Relaxed structures: Immm V3B4(110) on Fm-3m NbN(100)

1 cell of V3B4(110) on 3 of NbN(100), with [1-10] along [001]; the film is strained by +4.0% and +0.5% in the plane and −0.4% along its normal. The learned potential PET-MAD placed the film on the substrate, for up to three pairs of terminations. DFT then relaxed up to 6 Å on each side of the interface, with the rest of the substrate held and the rest of the film rigid, and the same atoms of each slab alone.

The interface (20 B, 18 N, 18 Nb and 15 V atoms), relaxed in r2SCAN+rVV10:
71
Lattice="3.1143 3.1143 0 -6.2286 3.1143 0 0 0 35.84" pbc="T T F"
N -6.221 3.116 6.573
N -3.106 3.116 6.573
N 0.008 3.116 6.573
Nb -1.551 1.558 6.848
Nb -4.666 4.672 6.848
Nb -1.551 4.672 6.848
Nb 0.001 0.001 8.771
Nb -3.113 3.116 8.771
Nb 0.001 3.116 8.771
N -1.556 1.559 8.959
N 1.558 1.559 8.959
N -1.556 4.673 8.959
N 0 0 11.124
Nb -1.557 1.557 11.124
Nb 1.557 1.557 11.124
N -3.114 3.114 11.124
N 0 3.114 11.124
Nb -1.557 4.671 11.124
N 1.382 1.398 13.301
N -1.543 1.597 13.281
Nb 0.055 3.122 13.288
Nb -3.055 3.304 13.326
N -1.404 4.773 13.287
Nb -3.21 6.052 13.33
Nb -1.616 1.467 15.485
Nb 1.511 1.708 15.484
N -0.063 3.049 15.506
N -6.141 3.104 15.517
N -3.173 3.115 15.504
Nb -1.475 4.567 15.469
N -1.581 1.529 17.461
N 1.498 1.636 17.739
Nb -3.124 3.117 17.714
N -1.473 4.608 17.739
Nb -3.122 6.198 17.714
Nb -0.486 2.59 18.769
V -4.353 4.585 19.813
V -1.614 4.956 19.808
B -0.145 0.397 19.948
B -2.691 2.936 19.947
B 0.013 1.866 20.926
B -1.22 3.097 20.924
V 0.966 4.053 21.002
B 1.431 1.952 21.986
V -5.879 3.039 21.985
V -3.161 3.434 21.986
B -1.132 4.516 21.985
B -2.813 1.502 23.033
V -0.642 2.442 23.033
B 1.533 3.386 23.033
B -0.162 0.366 24.095
B -2.717 2.921 24.096
V -4.361 4.571 24.098
V -1.629 4.951 24.099
B -0.069 1.788 25.141
B -1.295 3.014 25.141
V 0.877 3.96 25.134
B 1.349 1.88 26.198
V -3.235 3.357 26.215
B -1.203 4.432 26.199
V -2.84 6.077 26.215
V -0.737 2.345 27.196
B 1.458 3.303 27.244
B 0.22 4.541 27.244
V -4.493 4.477 28.261
V -1.721 4.817 28.262
B -0.249 0.244 28.441
B -2.837 2.832 28.439
V 0.732 3.814 29.184
B -0.163 1.745 29.303
B -1.337 2.917 29.305

The slab of Fm-3m NbN(100) alone (18 N and 18 Nb atoms), relaxed in r2SCAN+rVV10:
36
Lattice="3.1143 3.1143 0 -6.2286 3.1143 0 0 0 25.6" pbc="T T F"
N -6.221 3.116 7.149
N -3.106 3.116 7.149
N 0.008 3.116 7.149
Nb -1.551 1.558 7.424
Nb -4.666 4.672 7.424
Nb -1.551 4.672 7.424
Nb 0.001 0.001 9.347
Nb -3.113 3.116 9.347
Nb 0.001 3.116 9.347
N -1.556 1.559 9.534
N 1.558 1.559 9.534
N -1.556 4.673 9.534
N 0 0 11.7
Nb -1.557 1.557 11.7
Nb 1.557 1.557 11.7
N -3.114 3.114 11.7
N 0 3.114 11.7
Nb -1.557 4.671 11.7
Nb -3.208 2.954 13.824
Nb -6.111 3.089 13.831
Nb 0.01 3.227 13.837
N -1.465 1.57 13.933
N 1.587 1.593 13.931
N -1.687 4.519 13.934
N -0.057 3.025 16.05
N -3.155 6.169 16.044
N -3.036 3.177 16.058
Nb -1.479 4.716 16.14
Nb -1.62 1.495 16.163
Nb -4.697 4.612 16.166
Nb 0 0.033 18.125
Nb -3.137 3.086 18.133
Nb 0.083 3.073 18.13
N -1.548 4.638 18.39
N -1.543 1.578 18.478
N -4.63 4.655 18.511

The strained slab of Immm V3B4(110) alone (20 B and 15 V atoms), relaxed in r2SCAN+rVV10:
35
Lattice="3.1143 3.1143 0 -6.2286 3.1143 0 0 0 22.4" pbc="T T F"
B -0.019 0.441 6.494
B -2.712 3.135 6.495
V -4.221 4.718 6.566
V -1.55 5.161 6.571
B 0.02 1.953 7.366
B -1.199 3.173 7.366
V 0.97 4.12 7.545
B 1.409 2.037 8.579
V -5.862 3.111 8.599
V -3.155 3.517 8.601
B -1.115 4.561 8.58
B -2.805 1.569 9.616
V -0.634 2.52 9.606
B 1.533 3.461 9.615
B -0.166 0.43 10.691
B -2.724 2.984 10.693
V -4.359 4.633 10.691
V -1.635 5.019 10.69
B -0.073 1.853 11.729
B -1.299 3.078 11.728
V 0.873 4.024 11.721
B 1.344 1.944 12.786
V -5.958 3.027 12.803
V -3.239 3.421 12.803
B -1.208 4.496 12.787
B -2.899 1.491 13.832
V -0.741 2.409 13.784
B 1.454 3.367 13.831
V -4.497 4.541 14.848
V -1.726 4.881 14.85
B -0.254 0.308 15.028
B -2.841 2.896 15.026
V 0.728 3.878 15.772
B -0.168 1.809 15.89
B -1.341 2.982 15.893

The interface (20 B, 18 N, 18 Nb and 15 V atoms), relaxed in r2SCAN+rVV10:
71
Lattice="3.1143 3.1143 0 -6.2286 3.1143 0 0 0 35.84" pbc="T T F"
N -6.221 3.116 6.688
N -3.106 3.116 6.688
N 0.008 3.116 6.688
Nb -1.551 1.558 6.963
Nb -4.666 4.672 6.963
Nb -1.551 4.672 6.963
Nb 0.001 0.001 8.886
Nb -3.113 3.116 8.886
Nb 0.001 3.116 8.886
N -1.556 1.559 9.073
N 1.558 1.559 9.073
N -1.556 4.673 9.073
N 0 0 11.239
Nb -1.557 1.557 11.239
Nb 1.557 1.557 11.239
N -3.114 3.114 11.239
N 0 3.114 11.239
Nb -1.557 4.671 11.239
N -1.543 1.569 13.341
N -1.457 4.782 13.346
N 1.389 1.409 13.377
Nb -3.235 6.077 13.435
Nb 0.005 3.125 13.5
Nb -3.047 3.223 13.482
Nb -4.597 4.744 15.544
N 0.053 0.053 15.599
Nb -1.636 1.594 15.556
Nb -1.56 4.573 15.552
N -3.193 3.092 15.739
N 0.003 3.064 15.755
N -1.681 1.566 17.646
N -1.568 4.546 17.645
Nb 0.057 0.06 17.807
N 1.649 1.654 17.785
Nb -3.247 2.985 18.311
Nb -0.137 2.989 18.307
B -0.114 1.093 19.842
B -5.141 3.009 19.842
V 2.046 2.056 19.855
B -0.002 2.581 20.72
B -3.654 3.12 20.721
V -2.034 1.475 20.794
V -1.646 4.203 20.793
V 0.473 0.482 21.881
B 1.406 2.651 21.863
B -3.585 4.529 21.863
B -1.603 0.969 22.889
V -3.247 2.607 22.884
V -0.515 2.988 22.884
B -2.153 4.632 22.889
B -0.18 1.056 23.961
V 1.995 2.002 23.96
B -5.179 2.94 23.962
V -2.117 1.395 25
B -0.081 2.475 25
B -3.76 3.041 25.001
V -1.727 4.119 25
V 0.392 0.399 26.064
B 1.334 2.562 26.062
B -3.673 4.455 26.064
B -1.652 0.864 27.105
V -3.315 2.503 27.08
V -0.616 2.921 27.079
B -2.256 4.584 27.106
V 1.885 1.89 28.119
B -0.262 0.965 28.298
B -5.273 2.858 28.304
V -2.255 1.319 29.099
V -1.8 3.98 29.099
B -0.211 2.464 29.18
B -3.77 2.911 29.182

The strained slab of Immm V3B4(110) alone (20 B and 15 V atoms), relaxed in r2SCAN+rVV10:
35
Lattice="3.1143 3.1143 0 -6.2286 3.1143 0 0 0 22.4" pbc="T T F"
B -0.073 1.11 6.488
B -5.129 3.052 6.49
V 2.117 2.127 6.623
B -0.003 2.609 7.331
B -3.628 3.121 7.331
V -1.985 1.472 7.537
V -1.651 4.253 7.538
V 0.491 0.502 8.607
B 1.412 2.663 8.556
B -3.576 4.537 8.556
B -1.592 0.964 9.614
V -3.245 2.621 9.591
V -0.506 2.994 9.589
B -2.16 4.648 9.614
B -0.174 1.063 10.674
V 2.005 2.016 10.666
B -5.177 2.95 10.675
V -2.113 1.402 11.71
B -0.077 2.483 11.71
B -3.756 3.048 11.711
V -1.724 4.126 11.71
V 0.396 0.406 12.774
B 1.338 2.569 12.772
B -3.669 4.462 12.774
B -1.648 0.871 13.815
V -3.312 2.51 13.79
V -0.613 2.928 13.789
B -2.253 4.591 13.816
V 1.888 1.897 14.829
B -0.259 0.972 15.008
B -5.269 2.865 15.014
V -2.251 1.326 15.809
V -1.796 3.987 15.809
B -0.208 2.471 15.89
B -3.767 2.918 15.892
